Relaxed structures from a DFT study of an adlayer of acac on Sc/Si-terminated ScSi(010) (axes c < a < b)

They can include metastable forms and reference structures, such as a clean host or a free molecule. Learned potentials proposed many of the starting structures, and made any amorphous part.

A slab (C15H21O6Sc32Si32), relaxed in rev-vdW-DF2 with the first 32 atoms held:
106
Lattice="10.8048 0 0 -0.896 10.7675 0 0 0 27.5" pbc="T T F"
Sc 0.619 0.673 6
Sc 6.022 0.673 6
Sc 3.096 3.365 6
Sc 8.499 3.365 6
Sc 0.171 6.057 6
Sc 5.574 6.057 6
Sc 2.648 8.749 6
Sc 8.051 8.749 6
Si 3.321 0.673 6.562
Si 8.723 0.673 6.562
Si 0.395 3.365 6.562
Si 5.798 3.365 6.562
Si 2.873 6.057 6.562
Si 8.275 6.057 6.562
Si -0.053 8.749 6.562
Si 5.35 8.749 6.562
Si 4.559 2.019 8.182
Si 9.961 2.019 8.182
Si 1.634 4.711 8.182
Si 7.036 4.711 8.182
Si 4.111 7.403 8.182
Si 9.514 7.403 8.182
Si 1.186 10.095 8.182
Si 6.588 10.095 8.182
Sc 1.858 2.019 8.744
Sc 7.26 2.019 8.744
Sc 4.335 4.711 8.744
Sc 9.738 4.711 8.744
Sc 1.41 7.403 8.744
Sc 6.812 7.403 8.744
Sc 3.887 10.095 8.744
Sc 9.289 10.095 8.744
Sc 4.574 2.023 10.939
Sc 9.962 2.018 10.929
Sc 1.626 4.721 10.945
Sc 7.036 4.698 10.939
Sc 4.095 7.407 10.937
Sc 9.499 7.387 10.936
Sc 1.185 10.095 10.925
Sc 6.58 10.09 10.94
Si 1.881 2.048 11.45
Si 7.269 2.001 11.515
Si 4.329 4.709 11.502
Si 9.74 4.707 11.524
Si 1.39 7.401 11.515
Si 6.802 7.398 11.491
Si 3.889 10.102 11.514
Si 9.277 10.079 11.505
Si 0.662 0.691 12.994
Si 8.499 3.342 13.092
Si 3.086 3.368 13.13
Si 5.56 6.061 13.067
Si 8.009 8.734 13.119
Si 2.611 8.771 13.1
Si 6.039 0.672 13.175
Si 0.159 6.064 13.15
Sc 3.3 0.681 13.609
Sc 8.82 0.668 13.714
Sc 5.807 3.394 13.742
Sc 8.229 6.022 13.75
Sc 2.887 6.089 13.744
Sc 5.3 8.722 13.747
Sc -0.109 8.799 13.748
Sc 0.386 3.325 13.775
H 2.01 1.397 15.547
O 0.043 2.688 15.662
O 5.891 3.671 15.734
O 7.911 5.79 15.726
O 3.042 6.392 15.729
O 5.053 8.538 15.743
O -0.301 9.196 15.728
C -0.33 10.517 15.767
H 1.812 10.465 15.858
C 10.131 0.442 16.047
C 1.894 0.421 16.066
C 9.958 1.832 16.125
H 8.355 3.268 16.254
H 8.427 10.572 16.429
H 5.7 0.219 16.711
H 0.515 6.741 16.715
C 2.619 7.049 16.75
C 8.775 2.433 16.833
H 3.46 3.771 16.773
C 5.523 4.302 16.791
C 7.272 6.129 16.788
H 7.666 8.215 16.771
C 4.358 8.895 16.766
H 7.986 1.694 17.034
H 1.96 0.671 17.142
C 6.17 5.432 17.316
C 3.24 8.205 17.263
C 1.361 6.534 17.393
C 4.811 10.162 17.447
C 4.305 3.749 17.483
H 1.418 5.441 17.506
C 7.768 7.372 17.474
H 4.482 2.693 17.744
H 8.844 7.274 17.688
H 9.118 2.843 17.8
H 5.856 10.046 17.78
H 2.764 8.645 18.14
H 5.731 5.855 18.219
H 4.187 10.432 18.308
H 4.037 4.31 18.386
H 1.156 7.006 18.362
H 7.221 7.593 18.399

A slab (C15H21O6Sc32Si32), relaxed in rev-vdW-DF2 with the first 32 atoms held:
106
Lattice="10.8048 0 0 -0.896 10.7675 0 0 0 27.5" pbc="T T F"
Sc 0.619 0.673 6
Sc 6.022 0.673 6
Sc 3.096 3.365 6
Sc 8.499 3.365 6
Sc 0.171 6.057 6
Sc 5.574 6.057 6
Sc 2.648 8.749 6
Sc 8.051 8.749 6
Si 3.321 0.673 6.562
Si 8.723 0.673 6.562
Si 0.395 3.365 6.562
Si 5.798 3.365 6.562
Si 2.873 6.057 6.562
Si 8.275 6.057 6.562
Si -0.053 8.749 6.562
Si 5.35 8.749 6.562
Si 4.559 2.019 8.182
Si 9.961 2.019 8.182
Si 1.634 4.711 8.182
Si 7.036 4.711 8.182
Si 4.111 7.403 8.182
Si 9.514 7.403 8.182
Si 1.186 10.095 8.182
Si 6.588 10.095 8.182
Sc 1.858 2.019 8.744
Sc 7.26 2.019 8.744
Sc 4.335 4.711 8.744
Sc 9.738 4.711 8.744
Sc 1.41 7.403 8.744
Sc 6.812 7.403 8.744
Sc 3.887 10.095 8.744
Sc 9.289 10.095 8.744
Sc 4.574 2.021 10.939
Sc 9.963 2.017 10.929
Sc 1.627 4.719 10.945
Sc 7.037 4.697 10.939
Sc 4.095 7.406 10.938
Sc 9.5 7.386 10.936
Sc 1.186 10.094 10.925
Sc 6.581 10.088 10.94
Si 1.882 2.046 11.45
Si 7.27 1.999 11.515
Si 4.33 4.707 11.502
Si 9.74 4.706 11.524
Si 1.391 7.4 11.515
Si 6.803 7.397 11.492
Si 3.889 10.1 11.515
Si 9.277 10.077 11.505
Si 0.663 0.689 12.994
Si 8.5 3.34 13.092
Si 3.087 3.366 13.129
Si 5.561 6.059 13.068
Si 8.01 8.732 13.119
Si 2.612 8.769 13.1
Si 6.04 0.67 13.176
Si 0.16 6.061 13.15
Sc 3.3 0.679 13.609
Sc 8.821 0.666 13.715
Sc 5.808 3.392 13.743
Sc 2.888 6.086 13.743
Sc 5.301 8.719 13.749
Sc -0.108 8.797 13.747
Sc 0.387 3.323 13.776
Sc 8.23 6.02 13.75
H 2.015 1.391 15.552
O 0.05 2.683 15.664
O 5.894 3.67 15.735
O 7.917 5.787 15.727
O 3.041 6.382 15.729
O 5.05 8.53 15.744
O -0.297 9.19 15.728
C -0.325 10.511 15.768
H 1.818 10.458 15.856
C 10.136 0.437 16.049
C 1.899 0.413 16.067
C 9.964 1.827 16.126
H 8.36 3.261 16.254
H 8.432 10.568 16.431
H 5.707 0.205 16.727
H 0.51 6.748 16.711
C 2.617 7.038 16.749
C 8.781 2.428 16.834
H 3.466 3.772 16.784
C 5.53 4.298 16.796
C 7.281 6.123 16.792
H 7.668 8.21 16.78
C 4.357 8.882 16.77
H 7.993 1.688 17.038
H 1.967 0.659 17.145
C 6.181 5.426 17.321
C 3.239 8.192 17.267
C 1.355 6.525 17.387
C 4.314 3.744 17.489
H 1.403 5.43 17.488
C 7.78 7.364 17.479
C 4.814 10.145 17.459
H 4.49 2.686 17.745
H 8.858 7.269 17.681
H 9.125 2.841 17.8
H 5.858 10.023 17.792
H 2.763 8.629 18.145
H 5.745 5.845 18.228
H 4.19 10.412 18.32
H 4.052 4.301 18.398
H 1.154 6.988 18.361
H 7.242 7.58 18.411

A slab (C15H21O6Sc32Si32), relaxed in rev-vdW-DF2 with the first 32 atoms held:
106
Lattice="10.8048 0 0 -0.896 10.7675 0 0 0 27.5" pbc="T T F"
Sc 0.619 0.673 6
Sc 6.022 0.673 6
Sc 3.096 3.365 6
Sc 8.499 3.365 6
Sc 0.171 6.057 6
Sc 5.574 6.057 6
Sc 2.648 8.749 6
Sc 8.051 8.749 6
Si 3.321 0.673 6.562
Si 8.723 0.673 6.562
Si 0.395 3.365 6.562
Si 5.798 3.365 6.562
Si 2.873 6.057 6.562
Si 8.275 6.057 6.562
Si -0.053 8.749 6.562
Si 5.35 8.749 6.562
Si 4.559 2.019 8.182
Si 9.961 2.019 8.182
Si 1.634 4.711 8.182
Si 7.036 4.711 8.182
Si 4.111 7.403 8.182
Si 9.514 7.403 8.182
Si 1.186 10.095 8.182
Si 6.588 10.095 8.182
Sc 1.858 2.019 8.744
Sc 7.26 2.019 8.744
Sc 4.335 4.711 8.744
Sc 9.738 4.711 8.744
Sc 1.41 7.403 8.744
Sc 6.812 7.403 8.744
Sc 3.887 10.095 8.744
Sc 9.289 10.095 8.744
Sc 4.575 2.022 10.939
Sc 9.963 2.017 10.929
Sc 1.627 4.72 10.946
Sc 7.037 4.697 10.939
Sc 4.096 7.406 10.937
Sc 9.5 7.386 10.935
Sc 1.187 10.095 10.925
Sc 6.581 10.089 10.94
Si 1.882 2.047 11.451
Si 7.27 1.999 11.515
Si 4.329 4.708 11.503
Si 9.741 4.706 11.524
Si 1.391 7.4 11.515
Si 6.803 7.397 11.491
Si 3.89 10.101 11.514
Si 9.278 10.078 11.505
Si 0.663 0.689 12.994
Si 8.5 3.341 13.092
Si 3.087 3.368 13.13
Si 5.561 6.059 13.068
Si 8.011 8.733 13.118
Si 2.613 8.771 13.1
Si 6.04 0.671 13.175
Si 0.16 6.062 13.151
Sc 3.301 0.68 13.609
Sc 8.821 0.666 13.715
Sc 5.808 3.392 13.742
Sc 2.888 6.089 13.745
Sc 5.303 8.72 13.747
Sc -0.107 8.797 13.746
Sc 0.387 3.324 13.776
Sc 8.23 6.02 13.75
H 2.016 1.392 15.553
O 0.05 2.684 15.663
O 5.89 3.665 15.734
O 7.912 5.782 15.725
O 3.044 6.398 15.729
O 5.064 8.537 15.743
O -0.297 9.191 15.727
C -0.324 10.512 15.767
H 1.818 10.458 15.855
C 10.137 0.438 16.048
C 1.9 0.413 16.067
C 9.964 1.827 16.126
H 8.358 3.26 16.252
H 8.433 10.568 16.43
H 5.72 0.217 16.716
H 0.515 6.808 16.736
C 8.781 2.429 16.833
H 3.457 3.774 16.772
C 5.521 4.297 16.791
C 7.274 6.121 16.788
C 2.627 7.055 16.752
H 7.695 8.202 16.772
C 4.373 8.894 16.768
H 7.994 1.688 17.038
H 1.968 0.657 17.145
C 6.171 5.427 17.316
C 3.254 8.207 17.268
C 1.364 6.548 17.393
C 4.302 3.748 17.481
H 1.391 5.451 17.464
C 7.776 7.359 17.478
C 4.832 10.159 17.45
H 4.475 2.69 17.741
H 8.848 7.247 17.706
H 9.124 2.842 17.799
H 5.877 10.038 17.779
H 2.781 8.646 18.147
H 5.732 5.849 18.219
H 4.212 10.429 18.314
H 4.035 4.308 18.386
H 1.186 6.99 18.382
H 7.221 7.588 18.397

A slab (C20H28O8Sc32Si32), relaxed in rev-vdW-DF2 with the first 32 atoms held:
120
Lattice="10.8048 0 0 -0.896 10.7675 0 0 0 27.5" pbc="T T F"
Sc 0.619 0.673 6
Sc 6.022 0.673 6
Sc 3.096 3.365 6
Sc 8.499 3.365 6
Sc 0.171 6.057 6
Sc 5.574 6.057 6
Sc 2.648 8.749 6
Sc 8.051 8.749 6
Si 3.321 0.673 6.562
Si 8.723 0.673 6.562
Si 0.395 3.365 6.562
Si 5.798 3.365 6.562
Si 2.873 6.057 6.562
Si 8.275 6.057 6.562
Si -0.053 8.749 6.562
Si 5.35 8.749 6.562
Si 4.559 2.019 8.182
Si 9.961 2.019 8.182
Si 1.634 4.711 8.182
Si 7.036 4.711 8.182
Si 4.111 7.403 8.182
Si 9.514 7.403 8.182
Si 1.186 10.095 8.182
Si 6.588 10.095 8.182
Sc 1.858 2.019 8.744
Sc 7.26 2.019 8.744
Sc 4.335 4.711 8.744
Sc 9.738 4.711 8.744
Sc 1.41 7.403 8.744
Sc 6.812 7.403 8.744
Sc 3.887 10.095 8.744
Sc 9.289 10.095 8.744
Sc 4.56 2.019 10.932
Sc 9.962 2.019 10.945
Sc 1.635 4.695 10.934
Sc 7.038 4.727 10.934
Sc 4.112 7.403 10.932
Sc 9.514 7.403 10.945
Sc 1.187 10.079 10.934
Sc 6.59 10.111 10.934
Si 1.861 2.002 11.493
Si 7.26 2.037 11.494
Si 4.336 4.711 11.529
Si 9.739 4.712 11.514
Si 1.413 7.386 11.493
Si 6.812 7.42 11.494
Si 3.888 10.095 11.529
Si 9.29 10.095 11.514
Si 0.647 0.654 13.106
Si 6.044 0.712 13.094
Si 3.077 3.325 13.094
Si 8.474 3.385 13.106
Si 0.199 6.038 13.106
Si 5.596 6.096 13.094
Si 2.629 8.709 13.094
Si 8.026 8.769 13.106
Sc 3.353 0.637 13.781
Sc 8.747 0.701 13.77
Sc 0.375 3.338 13.764
Sc 5.769 3.4 13.779
Sc 2.905 6.021 13.781
Sc 8.299 6.085 13.77
Sc -0.074 8.722 13.764
Sc 5.321 8.784 13.779
O 3.699 0.365 15.719
O 8.998 0.9 15.741
O 0.126 3.144 15.734
O 5.429 3.671 15.717
O 3.252 5.749 15.719
O 8.55 6.284 15.741
O -0.323 8.527 15.733
O 4.981 9.055 15.717
C 3.909 0.255 16.986
C 9.177 1.036 17.005
C -0.053 3.019 16.998
C 5.231 3.789 16.986
C 3.461 5.639 16.986
C 8.729 6.419 17.005
C -0.501 8.403 16.998
C 4.783 9.173 16.985
H 2.062 1.171 17.567
H 5.695 1.808 17.649
C 9.964 2.03 17.605
H 3.45 2.241 17.638
H 7.083 2.877 17.552
H 1.721 4.007 17.65
H 8.407 4.417 17.626
C 4.348 4.715 17.579
H 0.277 5.028 17.595
H 1.614 6.555 17.567
H 5.247 7.192 17.649
C 9.516 7.414 17.605
H 3.002 7.625 17.638
H 6.635 8.261 17.552
H 1.274 9.391 17.649
H 7.959 9.801 17.626
C 3.9 10.1 17.579
H -0.172 10.411 17.595
H 7.405 0.048 17.664
H 6.957 5.431 17.664
C 3.125 1.208 17.845
C 6.023 2.842 17.843
C 2.678 6.592 17.845
C 5.575 8.226 17.843
C 8.485 0.04 17.879
C 0.641 4.023 17.862
C 8.037 5.423 17.879
C 0.193 9.406 17.861
H 9.963 2.034 18.696
H 4.352 4.719 18.671
H 9.516 7.418 18.696
H 3.904 10.103 18.671
H 8.649 0.225 18.948
H 3.236 1.008 18.92
H 5.926 3.052 18.918
H 0.473 3.851 18.933
H 8.201 5.609 18.948
H 2.788 6.392 18.92
H 5.478 8.436 18.918
H 0.026 9.235 18.933

A slab (C20H28O8Sc32Si32), relaxed in rev-vdW-DF2 with the first 32 atoms held:
120
Lattice="10.8048 0 0 -0.896 10.7675 0 0 0 27.5" pbc="T T F"
Sc 0.619 0.673 6
Sc 6.022 0.673 6
Sc 3.096 3.365 6
Sc 8.499 3.365 6
Sc 0.171 6.057 6
Sc 5.574 6.057 6
Sc 2.648 8.749 6
Sc 8.051 8.749 6
Si 3.321 0.673 6.562
Si 8.723 0.673 6.562
Si 0.395 3.365 6.562
Si 5.798 3.365 6.562
Si 2.873 6.057 6.562
Si 8.275 6.057 6.562
Si -0.053 8.749 6.562
Si 5.35 8.749 6.562
Si 4.559 2.019 8.182
Si 9.961 2.019 8.182
Si 1.634 4.711 8.182
Si 7.036 4.711 8.182
Si 4.111 7.403 8.182
Si 9.514 7.403 8.182
Si 1.186 10.095 8.182
Si 6.588 10.095 8.182
Sc 1.858 2.019 8.744
Sc 7.26 2.019 8.744
Sc 4.335 4.711 8.744
Sc 9.738 4.711 8.744
Sc 1.41 7.403 8.744
Sc 6.812 7.403 8.744
Sc 3.887 10.095 8.744
Sc 9.289 10.095 8.744
Sc 4.561 2.022 10.927
Sc 9.975 2.024 10.94
Sc 1.645 4.699 10.941
Sc 7.035 4.723 10.939
Sc 4.113 7.393 10.939
Sc 9.503 7.418 10.941
Sc 1.172 10.092 10.94
Sc 6.587 10.094 10.928
Si 1.861 2.012 11.524
Si 7.268 2.033 11.497
Si 4.349 4.707 11.528
Si 9.742 4.715 11.484
Si 1.406 7.401 11.484
Si 6.799 7.41 11.528
Si 3.88 10.083 11.497
Si 9.287 10.105 11.524
Si 6.021 0.675 13.039
Si 3.124 3.341 13.115
Si 8.521 3.392 13.087
Si 0.172 6.059 13.063
Si 2.627 8.725 13.087
Si 8.023 8.777 13.116
Si 0.619 0.675 13.15
Si 5.574 6.059 13.152
Sc 3.355 0.65 13.735
Sc 8.687 0.7 13.739
Sc 2.849 6.035 13.725
Sc 8.3 6.082 13.724
Sc 5.833 3.316 13.838
Sc 0.416 3.406 13.807
Sc -0.073 8.712 13.808
Sc 5.313 8.803 13.841
O 3.704 0.416 15.651
O 8.334 0.944 15.654
O 2.635 5.804 15.675
O 8.528 6.318 15.672
O 6.065 2.936 15.79
O 0.516 3.742 15.793
O -0.165 8.386 15.796
O 5.078 9.194 15.792
C 3.848 0.342 16.931
C 8.193 1.028 16.934
C 2.506 5.715 16.949
C 8.629 6.433 16.946
C 6.206 2.628 17.039
C 0.595 4.063 17.034
C -0.265 8.085 17.04
C 4.94 9.51 17.039
H 10.224 0.638 17.423
H 1.818 0.743 17.42
H 2.84 2.172 17.421
H 9.513 3.129 17.442
H 6.634 5.858 17.359
H 4.492 6.286 17.406
H 8.311 9.971 17.433
H 4.349 3.617 17.469
H 3.32 7.6 17.528
H 6.801 8.533 17.475
H 1.613 9.03 17.465
C 7.207 1.792 17.573
H 7.812 4.56 17.554
C 1.544 4.934 17.594
C 9.577 7.225 17.597
C 3.939 10.349 17.572
C 9.228 0.267 17.717
C 2.816 1.111 17.711
C 7.643 5.633 17.737
C 3.474 6.531 17.746
C 5.248 3.285 18.004
C 10.429 3.409 17.975
C 0.692 8.75 17.988
C 5.898 8.858 18.007
H 0.07 2.489 18.388
H 0.237 9.67 18.39
H 5.704 4.173 18.467
H 5.445 7.966 18.466
H 7.193 1.707 18.663
H 1.511 5.026 18.681
H 9.588 7.154 18.686
H 3.956 10.439 18.661
H 9.109 0.362 18.805
H 2.935 1.021 18.799
H 4.963 2.604 18.818
H 10.183 4.066 18.821
H 7.69 5.835 18.815
H 3.392 6.36 18.828
H 0.931 8.098 18.841
H 6.175 9.539 18.823

A slab (C20H28O8Sc32Si32), relaxed in rev-vdW-DF2 with the first 32 atoms held:
120
Lattice="10.8048 0 0 -0.896 10.7675 0 0 0 27.5" pbc="T T F"
Sc 0.619 0.673 6
Sc 6.022 0.673 6
Sc 3.096 3.365 6
Sc 8.499 3.365 6
Sc 0.171 6.057 6
Sc 5.574 6.057 6
Sc 2.648 8.749 6
Sc 8.051 8.749 6
Si 3.321 0.673 6.562
Si 8.723 0.673 6.562
Si 0.395 3.365 6.562
Si 5.798 3.365 6.562
Si 2.873 6.057 6.562
Si 8.275 6.057 6.562
Si -0.053 8.749 6.562
Si 5.35 8.749 6.562
Si 4.559 2.019 8.182
Si 9.961 2.019 8.182
Si 1.634 4.711 8.182
Si 7.036 4.711 8.182
Si 4.111 7.403 8.182
Si 9.514 7.403 8.182
Si 1.186 10.095 8.182
Si 6.588 10.095 8.182
Sc 1.858 2.019 8.744
Sc 7.26 2.019 8.744
Sc 4.335 4.711 8.744
Sc 9.738 4.711 8.744
Sc 1.41 7.403 8.744
Sc 6.812 7.403 8.744
Sc 3.887 10.095 8.744
Sc 9.289 10.095 8.744
Sc 4.561 2.02 10.941
Sc 9.959 2.014 10.934
Sc 1.636 4.712 10.941
Sc 7.034 4.706 10.934
Sc 4.109 7.398 10.934
Sc 9.516 7.404 10.941
Sc 1.183 10.09 10.934
Sc 6.591 10.096 10.941
Si 1.864 2.025 11.503
Si 7.254 2.012 11.51
Si 4.329 4.704 11.51
Si 9.744 4.717 11.503
Si 1.403 7.396 11.51
Si 6.818 7.409 11.503
Si 3.893 10.1 11.503
Si 9.283 10.087 11.51
Si 0.619 0.666 13.066
Si 6.026 0.674 13.134
Si 3.101 3.366 13.134
Si 8.498 3.358 13.066
Si 5.573 6.05 13.066
Si 0.176 6.058 13.134
Si 2.648 8.742 13.066
Si 8.055 8.75 13.134
Sc 3.311 0.634 13.735
Sc 0.386 3.325 13.736
Sc 8.265 6.017 13.736
Sc 5.34 8.709 13.735
Sc 8.742 0.712 13.801
Sc 5.817 3.404 13.801
Sc 2.892 6.096 13.801
Sc -0.034 8.788 13.801
O 3.252 0.156 15.672
O 0.327 2.847 15.672
O 8.207 5.538 15.672
O 5.282 8.231 15.672
O 8.783 1.058 15.779
O 5.859 3.75 15.779
O 2.933 6.442 15.779
O 0.008 9.134 15.779
C 0.477 2.355 16.848
C 8.357 5.047 16.849
C 5.431 7.739 16.849
C 2.506 10.431 16.848
H 5.374 0.486 16.874
H 2.449 3.176 16.874
H -0.476 5.869 16.875
H 7.403 8.562 16.875
C 9.064 1.172 17.03
C 6.139 3.864 17.03
C 3.214 6.556 17.03
C 0.289 9.248 17.03
C 10.276 1.66 17.537
C 1.795 2.59 17.529
C 7.351 4.353 17.537
C 9.674 5.282 17.529
C 4.426 7.045 17.537
C 6.749 7.974 17.529
C 1.501 9.736 17.537
C 3.824 10.666 17.528
H 4.565 2.54 17.639
H 1.64 5.232 17.638
H 9.52 7.924 17.639
H 6.594 10.616 17.639
H 2.272 1.623 17.748
H 10.152 4.314 17.747
H 7.227 7.006 17.746
H 4.302 9.698 17.746
C 7.989 0.757 17.993
H 7.231 1.558 18.021
C 5.063 3.449 17.992
H 4.305 4.25 18.019
C 2.138 6.14 17.992
H 1.38 6.941 18.02
C 10.018 8.832 17.993
H 9.26 9.633 18.021
H 4.59 0.416 18.492
H 1.665 3.109 18.492
H 9.544 5.8 18.493
H 6.619 8.491 18.494
H 10.457 1.493 18.601
H 7.531 4.186 18.602
H 4.607 6.878 18.602
H 1.683 9.568 18.601
H 8.371 0.611 19.012
H 5.444 3.303 19.012
H 2.52 5.994 19.012
H -0.404 8.686 19.012

A slab (C20H28O8Sc32Si32), relaxed in rev-vdW-DF2 with the first 32 atoms held:
120
Lattice="10.8048 0 0 -0.896 10.7675 0 0 0 27.5" pbc="T T F"
Sc 0.619 0.673 6
Sc 6.022 0.673 6
Sc 3.096 3.365 6
Sc 8.499 3.365 6
Sc 0.171 6.057 6
Sc 5.574 6.057 6
Sc 2.648 8.749 6
Sc 8.051 8.749 6
Si 3.321 0.673 6.562
Si 8.723 0.673 6.562
Si 0.395 3.365 6.562
Si 5.798 3.365 6.562
Si 2.873 6.057 6.562
Si 8.275 6.057 6.562
Si -0.053 8.749 6.562
Si 5.35 8.749 6.562
Si 4.559 2.019 8.182
Si 9.961 2.019 8.182
Si 1.634 4.711 8.182
Si 7.036 4.711 8.182
Si 4.111 7.403 8.182
Si 9.514 7.403 8.182
Si 1.186 10.095 8.182
Si 6.588 10.095 8.182
Sc 1.858 2.019 8.744
Sc 7.26 2.019 8.744
Sc 4.335 4.711 8.744
Sc 9.738 4.711 8.744
Sc 1.41 7.403 8.744
Sc 6.812 7.403 8.744
Sc 3.887 10.095 8.744
Sc 9.289 10.095 8.744
Sc 4.563 2.024 10.934
Sc 9.961 2.019 10.941
Sc 1.638 4.716 10.934
Sc 7.036 4.711 10.941
Sc 4.111 7.403 10.941
Sc 9.518 7.408 10.934
Sc 1.185 10.094 10.941
Sc 6.592 10.1 10.934
Si 1.854 2.014 11.502
Si 7.268 2.027 11.509
Si 4.343 4.719 11.509
Si 9.733 4.706 11.502
Si 1.418 7.411 11.509
Si 6.808 7.398 11.502
Si 3.883 10.09 11.503
Si 9.298 10.102 11.509
Si 0.617 0.673 13.134
Si 6.024 0.681 13.066
Si 3.099 3.372 13.066
Si 8.497 3.365 13.134
Si 0.173 6.064 13.066
Si 5.572 6.057 13.134
Si 2.646 8.749 13.134
Si 8.053 8.756 13.066
Sc 3.332 0.713 13.736
Sc 0.407 3.405 13.736
Sc 8.286 6.097 13.736
Sc 5.361 8.789 13.736
Sc 8.706 0.635 13.798
Sc 5.781 3.327 13.798
Sc 2.856 6.019 13.798
Sc -0.07 8.711 13.798
O 3.392 1.191 15.674
O 0.468 3.882 15.674
O 8.347 6.573 15.674
O 5.42 9.267 15.674
O 8.668 0.287 15.777
O 5.744 2.98 15.777
O 2.818 5.671 15.777
O -0.108 8.363 15.777
C 3.237 1.697 16.844
C 0.312 4.387 16.844
C 8.191 7.078 16.844
C 5.266 9.772 16.844
H 1.254 0.901 16.859
H 9.135 3.587 16.86
H 6.21 6.276 16.861
H 3.283 8.973 16.861
C 8.38 0.186 17.027
C 5.455 2.88 17.027
C 2.529 5.572 17.026
C -0.396 8.262 17.026
C 1.917 1.466 17.523
C 4.238 2.398 17.531
C 9.797 4.156 17.523
C 1.313 5.09 17.531
C 6.871 6.848 17.523
C 9.192 7.78 17.531
C 3.946 9.542 17.523
C 6.268 10.472 17.531
H 9.95 1.515 17.632
H 7.026 4.208 17.631
H 4.099 6.902 17.629
H 1.173 9.593 17.63
H 1.454 2.435 17.766
H 9.331 5.124 17.761
H 6.404 7.816 17.758
H 3.481 10.511 17.761
C 9.45 0.61 17.991
H 7.282 2.503 18.033
C 6.525 3.304 17.991
H 4.356 5.198 18.034
C 3.598 5.998 17.991
H 1.431 7.889 18.032
C 0.673 8.688 17.991
H 9.313 10.578 18.029
H 2.044 0.925 18.475
H 9.924 3.618 18.476
H 6.998 6.313 18.478
H 4.072 9.005 18.477
H 4.049 2.579 18.591
H 1.123 5.271 18.591
H 9.004 7.96 18.592
H 6.08 10.652 18.592
H 9.062 0.764 19.008
H 6.136 3.461 19.007
H 3.208 6.157 19.006
H 0.284 8.846 19.006

A slab (C25H35O10Sc32Si32), relaxed in rev-vdW-DF2 with the first 32 atoms held:
134
Lattice="10.8048 0 0 -0.896 10.7675 0 0 0 27.5" pbc="T T F"
Sc 0.619 0.673 6
Sc 6.022 0.673 6
Sc 3.096 3.365 6
Sc 8.499 3.365 6
Sc 0.171 6.057 6
Sc 5.574 6.057 6
Sc 2.648 8.749 6
Sc 8.051 8.749 6
Si 3.321 0.673 6.562
Si 8.723 0.673 6.562
Si 0.395 3.365 6.562
Si 5.798 3.365 6.562
Si 2.873 6.057 6.562
Si 8.275 6.057 6.562
Si -0.053 8.749 6.562
Si 5.35 8.749 6.562
Si 4.559 2.019 8.182
Si 9.961 2.019 8.182
Si 1.634 4.711 8.182
Si 7.036 4.711 8.182
Si 4.111 7.403 8.182
Si 9.514 7.403 8.182
Si 1.186 10.095 8.182
Si 6.588 10.095 8.182
Sc 1.858 2.019 8.744
Sc 7.26 2.019 8.744
Sc 4.335 4.711 8.744
Sc 9.738 4.711 8.744
Sc 1.41 7.403 8.744
Sc 6.812 7.403 8.744
Sc 3.887 10.095 8.744
Sc 9.289 10.095 8.744
Sc 4.582 2.022 10.921
Sc 1.637 4.704 10.939
Sc 4.073 7.396 10.942
Sc 6.589 10.104 10.907
Sc 9.992 2.001 10.952
Sc 7.05 4.723 10.954
Sc 9.487 7.386 10.982
Sc 1.177 10.078 10.97
Si 1.89 2.021 11.431
Si 7.302 2.036 11.427
Si 6.759 7.402 11.428
Si 4.332 4.717 11.544
Si 1.377 7.385 11.466
Si 9.733 4.684 11.55
Si 3.859 10.097 11.573
Si 9.303 10.103 11.57
Si 6.126 0.74 13.009
Si 7.96 8.708 12.986
Si 0.783 0.717 13.059
Si 3.085 3.276 13.088
Si 8.5 3.268 13.121
Si 0.214 6.031 13.085
Si 5.622 6.12 13.123
Si 2.532 8.658 13.099
Sc 5.795 3.396 13.663
Sc 5.271 8.828 13.66
Sc 0.378 3.36 13.786
Sc 2.899 5.945 13.847
Sc 8.76 0.508 14.012
Sc 8.354 6.006 13.983
Sc 3.618 0.653 14.098
Sc -0.16 8.601 14.164
O 4.045 9.905 15.135
O 9.458 10.317 15.181
O 9.129 7.529 15.272
O 5.485 3.86 15.546
O 0.066 3.558 15.749
O 3.031 5.449 15.826
H 4.81 7.543 15.802
H 1.62 1.417 15.917
H 6.894 8.862 15.886
H 1.104 10.428 15.876
O 7.901 0.466 15.988
O 8.26 5.184 15.954
O 0.723 8.347 16.143
O 3.898 1.435 16.17
H 6.732 7.114 16.208
C 10.771 0.166 16.271
C 1.408 0.439 16.38
H 3.172 7.662 16.428
C 8.684 7.931 16.442
C 4.043 9.503 16.371
C 4.195 8.048 16.567
C 7.213 8.037 16.56
C 5.434 3.879 16.819
C 0.011 3.821 17.008
C 8.499 0.457 17.136
H 6.191 1.957 17.142
C 3.355 5.299 17.064
H 7.428 3.17 17.171
C 8.627 5.127 17.173
C 9.886 0.549 17.267
C 4.136 0.87 17.295
H 2.035 3.21 17.327
C 0.126 8.421 17.29
H 1.736 0.489 17.423
C 3.724 10.328 17.432
C 6.401 2.971 17.504
C 4.49 4.628 17.541
C 9.547 8.279 17.46
H 4.567 7.769 17.56
H 6.878 8.274 17.578
C 9.83 4.562 17.653
H 1.424 6.003 17.712
C 1.079 3.213 17.865
H 6.712 5.861 17.928
H 0.815 2.171 18.07
C 2.445 5.91 18.103
H 6.644 0.269 18.239
H 10.29 0.773 18.256
C 7.709 5.606 18.293
H 1.957 8.963 18.297
C 7.718 0.311 18.42
H 2.795 6.915 18.366
H 9.124 8.536 18.433
H 3.818 9.918 18.439
H 3.66 2.636 18.468
C 0.914 8.746 18.536
C 3.826 1.567 18.606
H 6.338 3.004 18.597
H 4.594 4.601 18.628
H 9.962 4.643 18.734
H 1.175 3.72 18.83
H 8.155 6.479 18.789
H 7.127 10.152 18.936
H 2.446 5.326 19.033
H 0.476 9.631 19.03
H 2.925 1.124 19.06
H 7.949 1.144 19.104
H 7.615 4.819 19.055
H 4.648 1.41 19.321
H 0.864 7.923 19.266
